Relaxed structures from a DFT study of interstitial H near the interface of amorphous SiO2 on amorphous InGaZnO4 (model 2)

They can include metastable forms and reference structures, such as a clean host or a free molecule. Learned potentials proposed many of the starting structures, and made any amorphous part.

A periodic cell (Ga20HIn20O150Si35Zn20, charge +1), relaxed in r2SCAN:
246
Lattice="11 0 0 0 11 0 0 0 26.7144" pbc="T T T"
In 8.273 5.75 0.03
In 10.959 9.015 0.09
O 6.904 1.421 0.155
O 3.509 9.049 0.152
Zn 8.87 1.09 0.303
O 7.169 3.928 0.54
O 6.664 6.918 0.735
O 6.816 9.501 0.881
Zn 5.831 0.135 0.992
Zn 10.498 3.955 1.008
O 9.741 10.561 0.999
Ga 2.526 10.508 1.123
Zn 2.646 7.556 1.243
O 9.703 7.852 1.354
O 9.483 2.409 1.667
O 3.948 6.239 1.691
O 4.193 0.03 1.832
Zn 2.281 2.563 1.785
O 1.421 9.171 1.815
O 9.099 5.284 2.004
O 1.591 0.847 2.13
O 1.006 4.098 2.18
In 8.454 9.26 2.308
Zn 10.548 0.772 2.444
Zn 10.69 6.668 2.436
In 7.849 3.391 2.598
In 5.705 6.666 2.603
O 3.519 3.331 2.969
O 1.499 6.854 2.953
In 2.84 5.257 3.209
O 6.567 1.972 3.377
O 7.478 7.611 3.45
Ga 4.566 10.248 3.499
O 8.918 10.872 3.532
O 6.749 5.051 3.619
Ga 1.635 8.604 3.654
O 3.534 8.743 3.71
Ga 8.487 5.938 3.82
O 6.375 10.166 3.752
Zn 4.783 2.388 4.034
In 0.119 3.645 4.025
O 0.146 1.639 4.225
Zn 1.907 0.831 4.297
O 9.121 4.041 4.365
O 4.441 6.256 4.418
O 10.073 6.671 4.411
O 3.852 0.615 4.514
Ga 7.337 0.665 4.476
O 0.911 10.027 4.619
O 1.584 4.704 5.15
Zn 6.892 8.655 5.129
Zn 10.062 0.087 5.158
Ga 5.726 5.142 5.333
Ga 3.709 7.713 5.465
O 4.567 3.643 5.607
O 1.783 7.794 5.552
O 8.633 1.362 5.669
O 5.029 9.01 5.957
O 6.637 6.737 6.113
O 8.34 9.564 6.06
O 6.185 0.957 6.229
O 2.322 1.832 6.25
Ga 2.785 3.637 6.183
In 0.229 6.375 6.175
In 9.008 3.267 6.443
O 7.029 4.23 6.403
In 4.321 0.055 6.53
Ga 1.085 9.498 6.472
O 10.977 10.984 6.926
O 3.97 6.661 7.024
O 9.531 5.327 7.077
Zn 7.874 0.416 7.317
Zn 6.136 2.695 7.272
Ga 7.728 5.813 7.316
O 2.69 9.891 7.262
Ga 0.873 1.501 7.41
O 10.893 3.056 7.393
O 10.861 8.326 7.434
Zn 5.555 7.741 7.497
Ga 9.037 8.85 7.573
O 2.792 4.124 7.939
O 8.025 2.292 8.142
O 1.055 6.101 8.203
O 8.192 7.412 8.345
Ga 2.963 5.978 8.379
O 4.417 0.636 8.583
Zn 0.08 4.467 8.742
O 8.361 10.137 8.769
Zn 3.335 2.498 8.877
O 5.392 3.077 9.002
O 5.408 8.762 9.035
O 1.657 1.439 9.074
O 7.189 5.247 9.054
Ga 0.651 7.829 9.236
In 3.527 9.729 9.181
O 2.565 7.754 9.537
Ga 8.591 2.71 9.825
O 4.179 5.782 9.803
Ga 8.708 6.178 9.81
Ga 5.652 4.66 9.913
O 0.49 9.59 10.016
Zn 9.81 10.577 10.026
O 9.956 1.513 10.137
O 9.486 4.39 10.148
O 10.311 7.084 10.232
In 7.006 8.945 10.309
In 5.277 1.36 10.432
Ga 0.685 1.985 10.513
O 3.671 2.634 10.848
O 1.028 3.822 10.784
O 7.347 2.156 11.104
Ga 3.696 7.091 11.13
O 3.473 10.604 11.059
O 7.866 7.121 11.169
O 6.076 10.632 11.299
O 8.708 9.741 11.514
Ga 2.723 3.92 11.643
O 5.901 4.744 11.742
In 1.55 10.119 11.732
Zn 10.563 4.671 11.914
O 5.299 7.884 11.853
O 0.895 1.108 12.095
O 2.974 5.688 12.217
In 9.645 7.951 12.244
O 2.695 8.269 12.268
In 7.602 0.39 12.454
Zn 6.92 3.397 12.671
O 10.768 6.303 12.838
In 6.68 6.418 12.766
In 4.376 9.653 12.759
Zn 1.455 7.044 13.156
O 0.288 9.075 13.279
O 2.564 3.426 13.411
O 6.167 1.849 13.475
O 8.074 4.744 13.524
O 10.33 3.467 13.595
O 8.977 0.722 13.845
O 8.154 7.589 13.819
O 2.432 10.493 13.789
In 0.938 2.102 13.892
In 3.455 5.077 14.247
O 5.614 10.485 14.167
O 5.264 6.229 14.389
Si 1.124 9.858 14.47
Si 9.168 4.104 14.568
Si 5.605 0.998 14.747
O 0.163 0.079 14.988
O 2.156 6.501 15.059
Si 9.521 10.983 15.141
O 4.145 1.531 15.221
Si 8.15 8.114 15.349
O 8.976 9.489 15.335
O 8.297 3.032 15.424
O 4.005 8.248 15.584
O 1.636 2.482 15.732
O 9.849 5.024 15.739
Si 5.284 7.253 15.683
O 1.411 8.91 15.737
O 6.579 8.175 15.77
O 6.592 1.154 16.036
Si 2.504 7.767 16.028
Si 3.163 2.418 16.128
O 3.882 3.989 16.134
O 9.184 0.787 16.491
Si 7.98 1.859 16.484
O 8.815 7.223 16.502
O 5.086 6.24 16.933
Si 9.391 5.837 17.069
Si 4.654 4.758 17.402
O 2.537 7.514 17.608
O 3.177 1.962 17.666
O 5.926 3.909 17.83
O 8.264 5.053 17.927
O 7.964 2.413 17.998
O 10.565 6.2 18.124
O 0.748 0.793 18.391
Si 7.397 3.826 18.508
O 3.636 4.845 18.627
Si 2.019 1.783 18.772
O 1.391 3.198 19.242
Si 2.568 7.935 19.169
O 9.857 9.783 19.238
O 2.975 9.477 19.417
Si 10.85 0.058 19.539
Si 10.848 6.57 19.681
O 1.124 7.552 19.765
O 2.879 1.1 19.969
O 3.652 7.071 19.98
O 7.335 3.834 20.118
Si 3.797 5.479 20.117
O 9.915 1.137 20.336
O 9.67 7.43 20.408
O 0.111 5.168 20.474
Si 2.551 10.613 20.503
Si 1.259 4.033 20.618
Si 9.275 8.991 20.579
O 0.952 10.522 20.616
O 5.249 5.253 20.71
O 2.646 4.78 21.001
O 7.686 9.056 20.964
Si 6.471 4.439 21.346
Si 9.392 0.573 21.771
O 0.997 2.936 21.785
O 9.818 9.967 21.818
O 7.774 0.538 21.912
O 3.195 10.463 21.949
O 7.35 5.465 22.2
Si 7.242 10.009 22.232
O 5.834 3.26 22.253
O 5.652 9.876 22.347
O 10.074 1.48 22.92
Si 4.381 10.601 23.013
Si 0.483 2.248 23.121
O 4.828 1.107 23.386
O 9.602 4.975 23.399
O 8.809 7.387 23.359
Si 8.237 5.868 23.48
Si 5.265 2.635 23.607
O 7.852 9.72 23.72
O 1.459 1.221 23.945
O 3.909 3.371 24.185
O 0.351 3.393 24.269
O 0.935 5.938 24.303
Si 8.868 8.641 24.383
O 3.842 9.902 24.362
Si 10.739 4.872 24.508
O 6.41 2.814 24.758
O 3.196 7.33 24.835
O 7.489 5.604 24.86
O 10.305 9.135 24.857
H 10.515 2.426 25.439
Si 2.037 6.354 25.421
O 5.569 8.35 25.445
Si 3.978 8.657 25.374
Si 1.283 1.187 25.563
Si 3.418 3.506 25.717
O 8.15 8.13 25.786
O 10.71 1.633 25.974
O 2.721 4.939 25.956
O 10.156 4.858 26.044
O 2.308 2.348 26.217
O 1.533 10.775 26.248
Si 6.301 2.884 26.376
Si 6.726 8.263 26.539
O 1.265 7.124 26.614
O 4.696 3.13 26.677

A periodic cell (Ga20HIn20O150Si35Zn20, charge -1), relaxed in r2SCAN:
246
Lattice="11 0 0 0 11 0 0 0 26.7144" pbc="T T T"
In 8.371 5.689 0.103
O 3.536 9.018 0.141
In 10.937 8.961 0.09
O 6.353 1.567 0.497
Zn 10.735 3.468 0.624
O 7.313 3.884 0.565
O 6.678 6.803 0.729
O 9.696 10.527 0.841
O 6.688 9.366 0.88
Zn 5.675 10.953 0.863
Ga 2.479 10.513 1.148
Zn 2.626 7.547 1.227
O 9.669 7.831 1.347
Zn 2.373 2.566 1.712
O 3.905 6.234 1.708
O 1.389 9.171 1.808
O 4.097 10.98 1.889
O 1.088 4.115 2
O 9.768 2.559 2.094
O 9.064 5.335 2.118
Zn 10.438 0.727 2.173
O 1.488 0.895 2.152
In 8.397 9.267 2.252
Zn 10.639 6.583 2.425
In 7.904 3.398 2.594
In 5.684 6.63 2.595
O 1.446 6.842 2.931
O 3.529 3.297 2.999
In 2.785 5.218 3.205
O 7.42 7.643 3.445
O 6.64 2.076 3.529
Ga 4.555 10.241 3.54
O 8.99 10.868 3.469
O 6.736 5.063 3.646
In 0.01 3.523 3.702
Ga 1.6 8.576 3.651
O 3.504 8.737 3.721
O 6.383 10.209 3.73
Ga 8.464 5.972 3.863
Zn 1.916 0.81 4.147
Zn 4.822 2.402 4.053
O 4.418 6.247 4.43
O 3.823 0.634 4.517
Ga 7.383 0.665 4.452
O 9.161 4.12 4.455
O 10.011 6.796 4.461
O 0.913 10.025 4.605
O 0.381 1.792 4.681
Zn 10.187 0.21 5.074
O 1.551 4.658 5.097
Zn 6.857 8.667 5.104
Ga 5.733 5.138 5.331
Ga 3.697 7.718 5.456
O 1.76 7.782 5.546
O 4.572 3.661 5.634
O 8.664 1.323 5.657
O 5.011 9.038 5.934
In 0.241 6.303 6.101
O 6.64 6.727 6.135
O 8.247 9.569 6.103
Ga 2.769 3.657 6.171
O 6.168 0.958 6.257
In 9.076 3.241 6.416
O 7.061 4.226 6.41
In 4.248 0.148 6.548
Ga 1.074 9.486 6.464
O 2.569 1.834 6.565
O 10.993 10.976 6.935
O 3.955 6.726 7.052
O 9.56 5.309 7.161
Zn 7.855 0.381 7.279
Zn 6.156 2.698 7.253
Ga 7.734 5.784 7.327
O 2.684 9.867 7.272
Ga 0.914 1.486 7.4
O 10.847 8.332 7.447
O 10.892 3.008 7.495
Zn 5.567 7.782 7.47
Ga 9.031 8.836 7.553
O 2.79 4.171 7.938
O 8.052 2.271 8.129
O 1.052 6.13 8.194
Ga 2.962 5.993 8.384
O 8.192 7.404 8.36
O 4.436 0.584 8.63
Zn 0.017 4.524 8.685
Zn 3.301 2.478 8.814
O 8.371 10.123 8.782
O 5.389 3.064 8.988
O 1.63 1.395 9.127
O 7.182 5.238 9.079
O 5.413 8.715 9.071
Ga 0.637 7.82 9.217
In 3.538 9.7 9.178
O 2.558 7.752 9.579
Ga 8.591 2.717 9.804
O 4.166 5.774 9.83
Ga 8.701 6.178 9.815
Ga 5.632 4.641 9.912
O 0.485 9.565 10.05
Zn 9.84 10.583 9.988
O 9.915 1.509 10.248
O 9.479 4.393 10.172
O 10.319 7.065 10.252
In 7.046 8.97 10.278
In 5.265 1.352 10.423
Ga 0.663 1.993 10.53
O 3.674 2.645 10.824
O 1.025 3.811 10.859
O 7.333 2.18 11.096
Ga 3.688 7.091 11.145
O 3.49 10.579 11.075
O 7.871 7.137 11.18
O 6.103 10.635 11.323
O 8.739 9.75 11.516
Ga 2.733 3.911 11.651
In 1.564 10.12 11.74
O 5.891 4.745 11.755
Zn 10.564 4.686 11.916
O 5.287 7.866 11.895
O 0.904 1.103 12.116
O 2.963 5.685 12.243
In 9.659 7.956 12.235
O 2.696 8.269 12.308
In 7.676 0.432 12.395
Zn 6.908 3.397 12.673
In 6.682 6.423 12.763
In 4.405 9.655 12.761
O 10.762 6.304 12.875
Zn 1.455 7.04 13.167
O 0.288 9.079 13.303
O 2.619 3.407 13.431
O 6.205 1.828 13.493
O 8.075 4.736 13.543
O 10.345 3.465 13.626
O 8.163 7.588 13.834
O 2.433 10.507 13.813
O 8.974 0.73 13.872
In 0.968 2.106 13.895
O 5.584 10.467 14.225
In 3.473 5.081 14.254
O 5.286 6.216 14.421
Si 1.13 9.861 14.484
Si 9.175 4.101 14.582
Si 5.625 0.988 14.762
O 0.165 0.072 15.022
O 2.171 6.49 15.095
O 4.173 1.552 15.237
Si 9.524 10.99 15.161
Si 8.164 8.113 15.361
O 8.969 9.5 15.363
O 8.302 3.043 15.457
O 4.023 8.236 15.617
O 1.653 2.482 15.746
Si 5.3 7.242 15.709
O 9.857 5.024 15.758
O 6.598 8.159 15.806
O 1.428 8.908 15.751
O 6.602 1.155 16.064
Si 3.181 2.423 16.143
Si 2.517 7.765 16.052
O 3.895 3.995 16.164
O 9.192 0.797 16.515
Si 7.986 1.867 16.51
O 8.849 7.234 16.516
O 5.103 6.237 16.969
Si 9.404 5.841 17.083
Si 4.663 4.757 17.433
O 2.548 7.531 17.639
O 3.194 1.956 17.681
O 5.932 3.911 17.88
O 8.264 5.067 17.936
O 7.972 2.426 18.027
O 10.577 6.187 18.148
O 0.766 0.799 18.41
Si 7.411 3.841 18.544
O 3.641 4.842 18.656
Si 2.042 1.779 18.794
Si 2.586 7.927 19.206
O 9.886 9.787 19.237
O 1.421 3.198 19.258
O 2.999 9.462 19.479
Si 10.866 0.065 19.556
Si 10.86 6.554 19.709
O 1.143 7.527 19.796
O 2.902 1.083 19.985
O 3.674 7.057 20.007
O 7.373 3.88 20.154
Si 3.806 5.464 20.152
O 9.937 1.132 20.365
O 9.682 7.435 20.413
O 0.116 5.148 20.496
Si 9.291 9.001 20.576
O 0.962 10.512 20.626
Si 2.559 10.609 20.55
Si 1.267 4.007 20.654
O 5.254 5.223 20.744
O 7.693 9.097 20.893
O 2.646 4.778 21.03
Si 6.51 4.473 21.401
Si 9.447 0.574 21.822
O 1.022 2.88 21.781
O 9.833 9.95 21.831
O 7.828 0.549 21.943
O 3.15 10.479 22.021
O 7.348 5.556 22.229
O 5.628 10.005 22.203
Si 7.226 10.034 22.171
O 5.938 3.295 22.335
O 10.158 1.468 22.952
Si 4.401 10.674 23.011
Si 0.543 2.278 23.194
O 4.797 1.192 23.35
O 9.552 4.874 23.413
O 8.932 7.348 23.427
Si 8.259 5.861 23.532
O 7.738 9.59 23.637
Si 5.286 2.691 23.674
O 1.518 1.282 24.034
O 0.517 3.511 24.224
O 3.932 3.482 24.168
O 0.778 6.095 24.237
Si 8.824 8.651 24.387
O 4.015 9.956 24.393
Si 10.729 4.876 24.499
O 3.068 7.473 24.691
O 6.355 2.798 24.877
O 7.523 5.633 24.919
O 10.195 9.317 24.878
H 8.236 1.016 25.038
Si 1.929 6.49 25.304
O 5.519 8.155 25.423
Si 3.978 8.659 25.351
Si 1.382 1.328 25.669
Si 3.451 3.727 25.696
O 2.612 5.091 25.819
O 8.115 8.151 25.783
Zn 9.271 0.618 26.043
O 10.221 4.873 26.057
O 1.7 10.854 26.225
O 10.96 1.816 26.256
O 2.507 2.454 26.264
Si 6.209 2.968 26.5
Si 6.68 8.134 26.522
O 1.232 7.234 26.555
O 4.726 3.68 26.682

A periodic cell (Ga20HIn20O150Si35Zn20, charge -1), relaxed in r2SCAN:
246
Lattice="11 0 0 0 11 0 0 0 26.7144" pbc="T T T"
O 4.817 3.238 0.041
O 1.329 7.053 0.032
In 8.434 5.748 0.141
In 10.943 8.899 0.064
O 6.932 1.404 0.183
O 3.475 9.158 0.178
Zn 8.934 1.161 0.316
Zn 0.1 3.294 0.421
O 7.337 3.884 0.543
O 6.685 6.84 0.742
Zn 5.819 0.125 0.994
O 6.695 9.416 0.961
O 9.673 10.457 0.968
Ga 2.397 10.581 1.059
O 9.717 7.637 1.227
Zn 2.721 7.661 1.331
Zn 2.52 2.532 1.695
O 4.123 0.12 1.784
O 9.642 2.401 1.828
Zn 10.987 6.198 1.771
O 3.938 6.27 1.759
O 1.391 9.182 1.832
O 0.937 4.304 1.985
O 1.539 0.901 2.118
O 9.086 5.31 2.151
In 8.498 9.153 2.238
Zn 10.52 0.681 2.451
In 7.971 3.453 2.618
In 5.739 6.631 2.619
O 1.379 6.828 2.998
O 3.377 3.307 3.155
In 2.788 5.289 3.25
O 6.608 2.05 3.368
O 7.46 7.669 3.441
Ga 4.491 10.275 3.435
O 8.917 10.78 3.525
In 0.06 3.572 3.701
O 6.796 5.092 3.675
Ga 1.528 8.566 3.657
O 3.468 8.762 3.698
O 6.297 10.224 3.74
Ga 8.592 6.051 3.84
Zn 4.826 2.419 4.049
Zn 1.899 0.836 4.23
O 0.169 1.645 4.301
Ga 7.339 0.671 4.4
O 9.217 4.107 4.447
O 4.437 6.265 4.445
O 3.82 0.644 4.477
O 0.875 10.02 4.626
O 9.87 6.937 4.758
Zn 10.066 0.098 5.15
O 1.516 4.641 5.106
Zn 6.864 8.703 5.092
Ga 5.761 5.158 5.336
Ga 3.693 7.737 5.453
O 8.608 1.354 5.62
O 4.593 3.659 5.638
O 1.771 7.789 5.569
O 5.007 9.032 5.955
Ga 2.766 3.623 6.126
In 0.232 6.311 6.145
O 8.248 9.609 6.12
O 6.142 0.989 6.218
O 6.637 6.747 6.154
O 2.403 1.8 6.342
In 9.058 3.244 6.415
O 7.071 4.236 6.411
In 4.266 0.106 6.498
Ga 1.067 9.477 6.469
O 10.966 10.975 6.941
O 3.947 6.713 7.045
Zn 6.137 2.713 7.242
O 9.554 5.271 7.248
Zn 7.826 0.391 7.263
Ga 7.746 5.804 7.327
O 2.667 9.907 7.266
Ga 0.899 1.47 7.424
O 10.887 2.994 7.461
Zn 5.554 7.765 7.479
O 10.861 8.338 7.483
Ga 9.039 8.84 7.554
O 2.806 4.116 7.896
O 8.038 2.259 8.126
O 1.066 6.1 8.205
Ga 2.965 5.946 8.359
O 8.201 7.418 8.374
O 4.419 0.621 8.585
Zn 10.981 4.508 8.678
Zn 3.33 2.495 8.848
O 8.365 10.13 8.78
O 5.407 3.068 8.998
O 1.66 1.413 9.113
O 7.18 5.257 9.078
O 5.408 8.732 9.06
Ga 0.653 7.816 9.23
In 3.537 9.718 9.159
O 2.569 7.763 9.566
Ga 8.595 2.697 9.8
O 4.152 5.747 9.817
Ga 8.716 6.166 9.812
Ga 5.647 4.648 9.917
Zn 9.835 10.576 9.989
O 0.487 9.568 10.052
O 9.944 1.504 10.203
O 9.473 4.374 10.192
O 10.337 7.048 10.255
In 7.059 8.952 10.255
In 5.282 1.345 10.405
Ga 0.68 1.997 10.525
O 3.69 2.64 10.838
O 1.034 3.812 10.852
O 7.35 2.158 11.098
Ga 3.69 7.093 11.117
O 3.492 10.596 11.052
O 7.888 7.128 11.179
O 6.101 10.621 11.295
O 8.739 9.739 11.512
Ga 2.741 3.915 11.648
In 1.571 10.128 11.731
O 5.91 4.741 11.757
Zn 10.569 4.674 11.928
O 5.296 7.856 11.864
O 0.909 1.111 12.111
O 2.973 5.692 12.227
In 9.669 7.95 12.235
O 2.707 8.275 12.289
In 7.654 0.401 12.405
Zn 6.94 3.393 12.668
In 4.412 9.648 12.726
In 6.697 6.422 12.758
O 10.773 6.298 12.876
Zn 1.467 7.042 13.149
O 0.301 9.08 13.289
O 2.625 3.418 13.427
O 6.216 1.831 13.483
O 10.357 3.454 13.641
O 8.088 4.721 13.572
O 8.182 7.573 13.838
O 2.442 10.515 13.796
O 8.945 0.652 13.892
In 0.989 2.102 13.901
In 3.492 5.094 14.236
O 5.588 10.472 14.183
O 5.298 6.239 14.402
Si 1.141 9.865 14.47
Si 9.19 4.082 14.609
Si 5.63 0.985 14.743
O 0.176 0.075 15.007
O 2.182 6.5 15.065
O 4.188 1.565 15.223
Si 9.539 10.937 15.173
Si 8.175 8.081 15.371
O 9.059 9.422 15.402
O 8.33 3 15.468
O 4.029 8.254 15.588
O 1.677 2.485 15.75
Si 5.314 7.272 15.685
O 1.436 8.914 15.737
O 9.867 4.994 15.798
O 6.6 8.209 15.766
O 6.61 1.115 16.043
Si 2.528 7.771 16.023
Si 3.208 2.445 16.134
O 3.911 4.024 16.141
O 9.195 0.74 16.525
Si 7.994 1.814 16.504
O 8.75 7.147 16.543
O 5.137 6.265 16.945
Si 9.403 5.804 17.13
Si 4.704 4.78 17.402
O 2.565 7.518 17.604
O 3.251 2.004 17.677
O 5.978 3.916 17.791
O 7.954 2.351 18.025
O 8.339 4.98 18.032
O 10.571 6.24 18.168
O 0.844 0.836 18.412
Si 7.408 3.767 18.545
O 3.714 4.867 18.649
Si 2.115 1.819 18.805
Si 2.62 7.961 19.158
O 1.497 3.234 19.281
O 9.966 9.818 19.251
O 3.009 9.509 19.384
Si 10.934 0.11 19.56
Si 10.903 6.598 19.725
O 1.193 7.563 19.777
O 2.994 1.115 19.978
O 3.729 7.119 19.956
O 7.269 3.725 20.146
Si 3.875 5.53 20.129
O 9.972 1.202 20.296
O 0.183 5.189 20.498
O 9.766 7.497 20.473
Si 2.638 10.631 20.509
Si 9.372 9.067 20.612
O 1.039 10.588 20.642
Si 1.345 4.061 20.669
O 5.339 5.334 20.712
O 2.724 4.846 21.02
O 7.782 9.129 20.974
Si 6.449 4.386 21.384
Si 9.431 0.701 21.755
O 1.113 2.947 21.811
O 9.9 10.096 21.815
O 7.813 0.603 21.893
O 3.318 10.402 21.927
O 5.675 3.307 22.281
O 7.412 5.265 22.282
Si 7.35 10.063 22.268
O 5.768 9.871 22.434
O 10.036 1.717 22.844
Si 4.47 10.623 23.023
Si 0.508 2.349 23.178
O 4.88 1.136 23.314
O 8.477 7.391 23.284
O 9.695 5.117 23.462
Si 8.231 5.813 23.551
Si 5.226 2.655 23.677
O 8.045 9.815 23.724
O 1.289 1.172 23.982
O 3.881 3.3 24.321
O 0.502 3.52 24.259
O 1.008 6.014 24.351
Si 8.814 8.532 24.381
O 3.933 10.035 24.417
Si 10.828 4.936 24.57
H 10.349 10.778 24.682
O 6.427 2.809 24.771
O 3.036 7.587 24.781
O 10.339 8.548 24.825
O 7.586 5.556 24.978
Si 0.406 0.594 25.258
Si 2.103 6.444 25.445
Si 3.938 8.769 25.401
O 5.471 8.268 25.506
O 8.042 8.225 25.788
Si 3.467 3.638 25.865
O 3.055 5.204 25.883
O 10.574 1.735 26.082
O 10.315 4.893 26.129
O 1.306 10.615 26.204
Si 6.384 2.896 26.403
O 2.272 2.79 26.541
Si 6.65 8.206 26.58

A periodic cell (Ga20HIn20O150Si35Zn20, charge -1), relaxed in r2SCAN:
246
Lattice="11 0 0 0 11 0 0 0 26.7144" pbc="T T T"
O 1.345 7.09 0.028
O 6.949 1.37 0.141
In 8.348 5.635 0.054
O 3.553 9.075 0.134
In 10.989 9.068 0.054
Zn 8.976 1.141 0.191
Zn 10.634 3.424 0.568
O 7.202 3.884 0.562
O 6.744 6.842 0.715
O 6.768 9.4 0.928
Zn 5.886 0.086 1.009
O 9.72 10.551 0.976
Ga 2.538 10.532 1.105
Zn 2.764 7.638 1.281
O 9.832 7.812 1.305
Zn 0.021 6.252 1.514
Zn 2.308 2.595 1.69
O 3.995 6.272 1.726
O 4.209 0.038 1.816
O 9.473 2.373 1.77
O 1.462 9.174 1.808
O 0.954 4.104 1.955
O 1.591 0.873 2.112
O 9.071 5.33 2.105
In 8.549 9.188 2.241
Zn 10.516 0.745 2.433
In 7.918 3.486 2.649
In 5.783 6.658 2.592
O 1.363 6.755 2.932
O 3.448 3.348 2.99
In 2.851 5.305 3.229
O 6.589 2.047 3.376
O 7.484 7.684 3.431
Ga 4.516 10.234 3.489
O 8.913 10.813 3.528
Ga 1.508 8.503 3.618
O 6.808 5.113 3.67
O 3.456 8.739 3.704
In 0.121 3.638 3.796
Ga 8.641 6.092 3.783
O 6.322 10.214 3.755
Zn 4.783 2.412 3.986
Zn 1.887 0.776 4.176
O 0.173 1.652 4.24
Ga 7.338 0.681 4.405
O 9.235 4.122 4.434
O 4.452 6.278 4.431
O 3.81 0.637 4.469
O 0.866 9.987 4.585
O 9.873 6.956 4.777
Zn 10.067 0.111 5.131
O 1.559 4.651 5.107
Zn 6.885 8.696 5.094
Ga 5.768 5.162 5.314
Ga 3.69 7.741 5.443
O 1.759 7.77 5.542
O 8.61 1.368 5.623
O 4.585 3.663 5.582
O 5.002 9.046 5.937
Ga 2.792 3.626 6.139
O 8.257 9.618 6.124
O 6.142 0.988 6.231
In 0.219 6.333 6.172
O 6.628 6.757 6.152
O 2.42 1.806 6.348
In 9.049 3.256 6.412
O 7.061 4.241 6.405
Ga 1.07 9.474 6.435
In 4.252 0.127 6.499
O 10.982 10.982 6.902
O 3.935 6.729 7.04
Zn 6.145 2.711 7.244
Zn 7.829 0.394 7.263
O 9.545 5.272 7.252
Ga 7.737 5.813 7.32
O 2.663 9.899 7.252
Ga 0.904 1.474 7.411
O 10.902 3.008 7.424
Zn 5.546 7.783 7.467
O 10.868 8.347 7.481
Ga 9.043 8.847 7.557
O 2.824 4.128 7.901
O 8.041 2.268 8.125
O 1.061 6.099 8.209
Ga 2.962 5.962 8.361
O 8.204 7.423 8.367
O 4.406 0.624 8.589
Zn 10.977 4.501 8.677
O 8.367 10.135 8.784
Zn 3.325 2.498 8.85
O 5.405 3.07 8.993
O 1.653 1.418 9.103
O 7.172 5.264 9.07
O 5.405 8.742 9.053
Ga 0.649 7.825 9.234
In 3.529 9.72 9.154
O 2.562 7.767 9.566
Ga 8.587 2.702 9.803
O 4.148 5.758 9.817
Ga 8.71 6.172 9.806
Ga 5.64 4.654 9.91
Zn 9.826 10.582 10.006
O 0.481 9.574 10.058
O 9.942 1.512 10.194
O 9.469 4.38 10.182
O 10.329 7.055 10.252
In 7.052 8.957 10.257
In 5.276 1.347 10.407
Ga 0.678 1.998 10.52
O 3.684 2.643 10.835
O 1.033 3.815 10.841
O 7.341 2.159 11.096
Ga 3.683 7.095 11.124
O 3.488 10.593 11.052
O 7.878 7.132 11.172
O 6.096 10.625 11.299
O 8.731 9.744 11.521
Ga 2.739 3.921 11.646
O 5.897 4.744 11.749
In 1.568 10.123 11.739
Zn 10.567 4.684 11.913
O 5.29 7.862 11.866
O 0.907 1.108 12.103
O 2.968 5.693 12.232
In 9.66 7.951 12.235
O 2.703 8.275 12.292
In 7.642 0.405 12.417
Zn 6.924 3.397 12.662
In 4.409 9.652 12.734
In 6.684 6.424 12.755
O 10.769 6.303 12.869
Zn 1.459 7.05 13.165
O 0.299 9.072 13.301
O 2.614 3.418 13.423
O 6.198 1.838 13.481
O 8.081 4.738 13.537
O 10.347 3.467 13.616
O 8.163 7.585 13.827
O 2.44 10.508 13.8
O 8.978 0.718 13.855
In 0.967 2.11 13.886
In 3.475 5.089 14.247
O 5.599 10.476 14.187
O 5.288 6.226 14.408
Si 1.139 9.863 14.48
Si 9.179 4.102 14.579
Si 5.621 0.993 14.747
O 0.171 0.076 15.004
O 2.174 6.503 15.078
Si 9.53 10.982 15.146
O 4.169 1.55 15.223
O 8.986 9.488 15.348
O 8.306 3.032 15.437
Si 8.168 8.108 15.355
O 4.028 8.242 15.609
O 1.652 2.486 15.733
Si 5.304 7.247 15.701
O 9.859 5.017 15.759
O 6.601 8.168 15.793
O 1.439 8.919 15.751
O 6.604 1.146 16.044
Si 2.524 7.769 16.046
Si 3.18 2.429 16.129
O 3.893 4.002 16.146
O 9.194 0.786 16.498
Si 7.989 1.856 16.492
O 8.841 7.222 16.508
O 5.107 6.237 16.955
Si 9.405 5.836 17.088
Si 4.668 4.756 17.42
O 2.556 7.513 17.626
O 3.198 1.969 17.664
O 5.939 3.9 17.837
O 8.265 5.054 17.932
O 7.975 2.411 18.007
O 10.567 6.198 18.155
O 0.781 0.796 18.396
Si 7.408 3.823 18.524
O 3.658 4.833 18.65
Si 2.05 1.785 18.783
Si 2.595 7.918 19.193
O 1.43 3.197 19.259
O 9.895 9.794 19.251
O 3.013 9.457 19.443
Si 10.884 0.071 19.555
Si 10.869 6.556 19.719
O 1.154 7.529 19.784
O 2.928 1.083 19.954
O 3.679 7.047 19.997
O 7.353 3.837 20.13
Si 3.814 5.454 20.151
O 9.964 1.165 20.338
O 9.71 7.451 20.435
O 0.132 5.144 20.485
Si 2.587 10.609 20.515
Si 9.318 9.018 20.607
O 0.991 10.517 20.614
Si 1.27 3.996 20.666
O 5.268 5.231 20.738
O 2.661 4.759 21.028
O 7.726 9.094 20.955
Si 6.506 4.437 21.383
Si 9.427 0.634 21.787
O 1.018 2.853 21.775
O 9.851 10.018 21.828
O 7.802 0.587 21.86
O 3.221 10.479 21.963
O 7.382 5.468 22.219
Si 7.274 10.065 22.212
O 5.872 3.241 22.266
O 5.683 9.908 22.287
O 10.067 1.558 22.936
Si 4.422 10.593 23.016
Si 0.505 2.285 23.199
O 9.728 5.155 23.337
O 8.726 7.498 23.302
O 4.869 1.091 23.412
Si 8.319 5.925 23.466
Si 5.307 2.623 23.631
O 7.867 9.829 23.712
O 1.395 1.173 24.011
O 3.953 3.361 24.191
O 0.607 3.492 24.237
O 3.914 9.838 24.335
Si 8.858 8.708 24.37
O 0.813 5.904 24.469
Si 10.582 4.709 24.671
O 6.453 2.804 24.769
O 10.313 9.176 24.822
O 7.593 5.665 24.864
O 3.117 7.321 24.856
H 9.46 3.672 25.08
Si 3.98 8.602 25.368
Si 1.987 6.295 25.462
O 5.554 8.218 25.457
Si 1.217 1.226 25.637
Si 3.457 3.491 25.725
O 8.148 8.232 25.771
O 2.786 4.927 25.987
O 10.803 1.758 26.208
O 2.383 2.317 26.245
O 1.55 10.762 26.239
Si 6.348 2.839 26.391
O 10.402 5.158 26.396
Si 6.737 8.198 26.534
O 4.744 3.108 26.682
